Relaxed structures: Bi(0001) on Zr-ended CaZrO3(010) (orthorhombic perovskite structure)

The metal film is strained to fit the substrate, and the learned potential PET-MAD placed it. DFT then relaxed the substrate's upper half and the film's two nearest planes, with the rest of the film rigid.

The substrate's slab alone (32 Ca, 96 O and 32 Zr atoms), relaxed in r2SCAN+rVV10:
160
Lattice="0 11.5106 0 -11.1295 -5.7553 0 0 0 37.9713" pbc="T T F"
O -7.806 -3.173 5.5
O -6.106 -0.296 5.5
O -7.806 2.582 5.5
O -2.242 2.582 5.5
O -6.106 5.46 5.5
O -0.542 5.46 5.5
O -2.242 8.337 5.5
O -0.542 11.215 5.5
Ca -5.7 -2.521 5.663
Ca -8.213 0.357 5.663
Ca -2.648 0.357 5.663
Ca -5.7 3.235 5.663
Ca -0.135 3.235 5.663
Ca -8.213 6.112 5.663
Ca -2.648 6.112 5.663
Ca -0.135 8.99 5.663
O -10.09 -3.982 7.01
O -9.388 -1.105 7.01
O -3.823 -1.105 7.01
O -10.09 1.773 7.01
O -4.525 1.773 7.01
O -9.388 4.65 7.01
O -3.823 4.651 7.01
O -4.525 7.528 7.01
Zr -11.111 -5.738 7.43
Zr -8.366 -2.861 7.43
Zr -11.111 0.017 7.43
Zr -5.546 0.017 7.43
Zr -8.366 2.894 7.43
Zr -2.801 2.894 7.43
Zr -5.546 5.772 7.43
Zr -2.801 8.65 7.43
O -6.604 -1.801 7.862
O -7.308 1.076 7.862
O -1.744 1.076 7.862
O -6.604 3.954 7.862
O -1.04 3.954 7.862
O -7.308 6.832 7.862
O -1.744 6.832 7.862
O -1.04 9.709 7.862
O -8.947 -2.634 9.471
Ca -8.279 -0.304 9.476
Ca -2.714 -0.304 9.476
O -10.53 0.243 9.471
O -4.966 0.243 9.471
Ca -5.633 2.574 9.476
Ca -0.068 2.574 9.476
O -8.947 3.121 9.471
O -3.382 3.121 9.471
Ca -8.279 5.451 9.476
Ca -2.714 5.451 9.476
O -10.53 5.999 9.471
O -4.966 5.999 9.471
Ca -5.633 8.329 9.476
Ca -0.068 8.329 9.476
O -3.382 8.876 9.471
O -6.661 -1.727 11
O -7.251 1.15 11
O -1.686 1.15 11
O -6.661 4.028 11
O -1.097 4.028 11
O -7.251 6.906 11
O -1.686 6.906 11
O -1.097 9.783 11
Zr -8.351 -2.88 11.458
Zr -11.126 -0.002 11.459
Zr -5.561 -0.002 11.459
Zr -8.351 2.876 11.458
Zr -2.786 2.876 11.458
Zr -11.126 5.753 11.459
Zr -5.561 5.753 11.459
Zr -2.786 8.631 11.458
O -10.034 -4.026 11.929
O -9.443 -1.149 11.929
O -3.878 -1.149 11.929
O -10.034 1.729 11.929
O -4.469 1.729 11.929
O -9.443 4.607 11.929
O -3.878 4.607 11.929
O -4.469 7.484 11.929
O -7.742 -3.12 13.466
Ca -11.053 -2.578 13.466
Ca -5.488 -2.578 13.466
O -6.17 -0.242 13.466
O -0.605 -0.242 13.466
Ca -8.423 0.3 13.466
Ca -2.859 0.3 13.466
O -7.742 2.635 13.466
O -2.177 2.635 13.466
Ca -11.053 3.178 13.466
Ca -5.488 3.178 13.466
O -6.17 5.513 13.466
O -0.605 5.513 13.466
Ca -8.423 6.055 13.466
Ca -2.859 6.055 13.466
O -2.177 8.391 13.466
O -10.001 -4.059 14.967
O -9.476 -1.182 14.967
O -3.911 -1.182 14.967
O -10.001 1.696 14.967
O -4.437 1.696 14.967
O -9.476 4.574 14.967
O -3.911 4.574 14.967
O -4.437 7.452 14.967
Zr -8.345 -2.863 15.444
Zr -5.567 0.015 15.444
Zr -0.002 0.015 15.444
Zr -8.345 2.892 15.444
Zr -2.78 2.892 15.444
Zr -5.567 5.77 15.444
Zr -0.002 5.77 15.444
Zr -2.78 8.648 15.444
O -6.682 -1.706 15.948
O -7.23 1.172 15.947
O -1.665 1.172 15.947
O -6.682 4.049 15.948
O -1.117 4.049 15.948
O -7.23 6.927 15.947
O -1.665 6.927 15.947
O -1.117 9.805 15.948
O -8.982 -2.656 17.46
O -10.495 0.221 17.46
O -4.93 0.221 17.46
O -8.982 3.099 17.46
O -3.417 3.099 17.46
O -10.495 5.977 17.46
O -4.93 5.977 17.46
O -3.417 8.854 17.46
Ca -8.19 -0.254 17.583
Ca -2.625 -0.254 17.583
Ca -5.721 2.624 17.583
Ca -0.157 2.624 17.583
Ca -8.19 5.502 17.583
Ca -2.625 5.502 17.583
Ca -5.721 8.379 17.583
Ca -0.157 8.379 17.583
O -6.766 -1.574 19.013
O -7.146 1.303 19.013
O -1.581 1.303 19.013
O -6.766 4.181 19.013
O -1.201 4.181 19.013
O -7.146 7.059 19.013
O -1.581 7.059 19.013
O -1.201 9.936 19.013
Zr -8.476 -2.89 19.369
Zr -11.001 -0.012 19.369
Zr -5.436 -0.012 19.369
Zr -8.476 2.866 19.369
Zr -2.911 2.866 19.369
Zr -11.001 5.743 19.369
Zr -5.436 5.743 19.369
Zr -2.911 8.621 19.369
O -10.056 -3.999 19.832
O -9.42 -1.121 19.832
O -3.855 -1.121 19.832
O -10.056 1.756 19.832
O -4.492 1.756 19.832
O -9.42 4.634 19.832
O -3.855 4.634 19.832
O -4.492 7.511 19.832

The strained film alone (42 Bi atoms), relaxed in r2SCAN+rVV10:
42
Lattice="0 11.5106 0 -11.1295 -5.7553 0 0 0 37.9713" pbc="T T F"
Bi -6.82 -3.526 22.033
Bi -3.64 -0.237 22.033
Bi -8.41 0.585 22.033
Bi -0.461 3.051 22.033
Bi -5.23 3.874 22.033
Bi -10 4.696 22.033
Bi -2.051 7.162 22.033
Bi -8.964 -1.953 23.608
Bi -1.014 0.514 23.608
Bi -5.784 1.336 23.608
Bi -10.554 2.158 23.608
Bi -2.604 4.624 23.608
Bi -7.374 5.447 23.608
Bi -4.194 8.735 23.608
Bi -9.709 -4.615 26.059
Bi -6.529 -1.327 26.059
Bi -3.349 1.962 26.059
Bi -8.119 2.784 26.059
Bi -0.169 5.251 26.059
Bi -4.939 6.073 26.059
Bi -1.759 9.362 26.059
Bi -3.879 -0.505 27.672
Bi -8.649 0.318 27.672
Bi -0.699 2.784 27.672
Bi -5.469 3.606 27.672
Bi -10.239 4.429 27.672
Bi -2.289 6.895 27.672
Bi -7.059 7.717 27.672
Bi -9.179 -2.149 30.07
Bi -1.229 0.318 30.07
Bi -5.999 1.14 30.07
Bi -10.769 1.962 30.07
Bi -2.819 4.429 30.07
Bi -7.589 5.251 30.07
Bi -4.409 8.54 30.07
Bi -9.709 -4.615 31.683
Bi -6.529 -1.327 31.683
Bi -3.349 1.962 31.683
Bi -8.119 2.784 31.683
Bi -0.169 5.251 31.683
Bi -4.939 6.073 31.683
Bi -1.759 9.362 31.683
